Relaxed crystal structures

Sr3Ge2As4 (P21/c), relaxed in r2SCAN+rVV10:
{"group": "P2_1/c", "cell": {"a": 7.623, "b": 18.507, "c": 7.465, "beta": 111.85}, "sites": [["Sr", "4e", 0.2187, 0.1847, 0.0119], ["Sr", "4e", 0.2555, 0.0627, 0.5114], ["Sr", "4e", 0.2604, 0.559, 0.5031], ["Ge", "4e", 0.212, 0.6287, 0.0281], ["Ge", "4e", 0.3135, 0.7401, 0.9149], ["As", "4e", 0.0084, 0.5608, 0.7538], ["As", "4e", 0.0411, 0.686, 0.2204], ["As", "4e", 0.4953, 0.5681, 0.2405], ["As", "4e", 0.4995, 0.6982, 0.7233]]}

Ba3Ge2P4 (P21/c), relaxed in r2SCAN+rVV10:
{"group": "P2_1/c", "cell": {"a": 7.878, "b": 18.915, "c": 7.426, "beta": 112.86}, "sites": [["Ba", "4e", 0.2198, 0.1852, 0.0044], ["Ba", "4e", 0.2554, 0.0677, 0.5101], ["Ba", "4e", 0.2625, 0.5581, 0.5091], ["Ge", "4e", 0.2108, 0.6286, 0.0176], ["Ge", "4e", 0.3053, 0.7397, 0.8953], ["P", "4e", 0.012, 0.56, 0.7624], ["P", "4e", 0.0581, 0.6854, 0.2073], ["P", "4e", 0.4768, 0.5711, 0.2255], ["P", "4e", 0.4805, 0.7059, 0.7055]]}

Ba3Ge2As4 (P21/c), relaxed in r2SCAN+rVV10:
{"group": "P2_1/c", "cell": {"a": 8.03, "b": 19.258, "c": 7.672, "beta": 112.38}, "sites": [["Ba", "4e", 0.2212, 0.1852, 0.0074], ["Ba", "4e", 0.2555, 0.0666, 0.5108], ["Ba", "4e", 0.2602, 0.5577, 0.5052], ["Ge", "4e", 0.2122, 0.6298, 0.0223], ["Ge", "4e", 0.3065, 0.7389, 0.9051], ["As", "4e", 0.0124, 0.5607, 0.7612], ["As", "4e", 0.052, 0.686, 0.2133], ["As", "4e", 0.4827, 0.5703, 0.2308], ["As", "4e", 0.4842, 0.7027, 0.7127]]}

Ca3Ge2As4 (P21/c), relaxed in r2SCAN+rVV10:
{"group": "P2_1/c", "cell": {"a": 7.275, "b": 17.839, "c": 7.243, "beta": 111.65}, "sites": [["Ca", "4e", 0.2179, 0.1834, 0.0124], ["Ca", "4e", 0.2557, 0.0588, 0.5116], ["Ca", "4e", 0.2626, 0.5616, 0.5023], ["Ge", "4e", 0.209, 0.6268, 0.0312], ["Ge", "4e", 0.3183, 0.741, 0.9207], ["As", "4e", 0.0021, 0.5591, 0.7445], ["As", "4e", 0.0284, 0.6862, 0.2238], ["As", "4e", 0.4849, 0.195, 0.768], ["As", "4e", 0.4939, 0.0658, 0.252]]}

Ca3Ge2P4 (P21/c), relaxed in r2SCAN+rVV10:
{"group": "P2_1/c", "cell": {"a": 7.098, "b": 17.399, "c": 7.032, "beta": 111.71}, "sites": [["Ca", "4e", 0.2157, 0.1832, 0.0115], ["Ca", "4e", 0.2573, 0.061, 0.5117], ["Ca", "4e", 0.2622, 0.5597, 0.5044], ["Ge", "4e", 0.2088, 0.6257, 0.0302], ["Ge", "4e", 0.3186, 0.7421, 0.9159], ["P", "4e", 0.0043, 0.5588, 0.7494], ["P", "4e", 0.0352, 0.6852, 0.2239], ["P", "4e", 0.4897, 0.197, 0.7727], ["P", "4e", 0.5005, 0.566, 0.2453]]}

Sr3Ge2Sb4 (P21/c), relaxed in r2SCAN+rVV10:
{"group": "P2_1/c", "cell": {"a": 8.127, "b": 19.524, "c": 7.976, "beta": 111.3}, "sites": [["Sr", "4e", 0.2232, 0.1851, 0.0131], ["Sr", "4e", 0.2531, 0.0605, 0.5124], ["Sr", "4e", 0.2605, 0.56, 0.4989], ["Ge", "4e", 0.2118, 0.6319, 0.0322], ["Ge", "4e", 0.3127, 0.7381, 0.9267], ["Sb", "4e", 0.0098, 0.5626, 0.7502], ["Sb", "4e", 0.0358, 0.6885, 0.2243], ["Sb", "4e", 0.5007, 0.5689, 0.2409], ["Sb", "4e", 0.4999, 0.6958, 0.7314]]}

Ba3Ge2Sb4 (P21/c), relaxed in r2SCAN+rVV10:
{"group": "P2_1/c", "cell": {"a": 8.519, "b": 20.163, "c": 8.199, "beta": 111.42}, "sites": [["Ba", "4e", 0.2258, 0.1857, 0.0098], ["Ba", "4e", 0.2538, 0.0651, 0.5113], ["Ba", "4e", 0.2583, 0.5565, 0.5004], ["Ge", "4e", 0.2121, 0.6333, 0.0294], ["Ge", "4e", 0.307, 0.7372, 0.9213], ["Sb", "4e", 0.0154, 0.5633, 0.7603], ["Sb", "4e", 0.047, 0.6881, 0.223], ["Sb", "4e", 0.4879, 0.571, 0.233], ["Sb", "4e", 0.4839, 0.699, 0.7231]]}
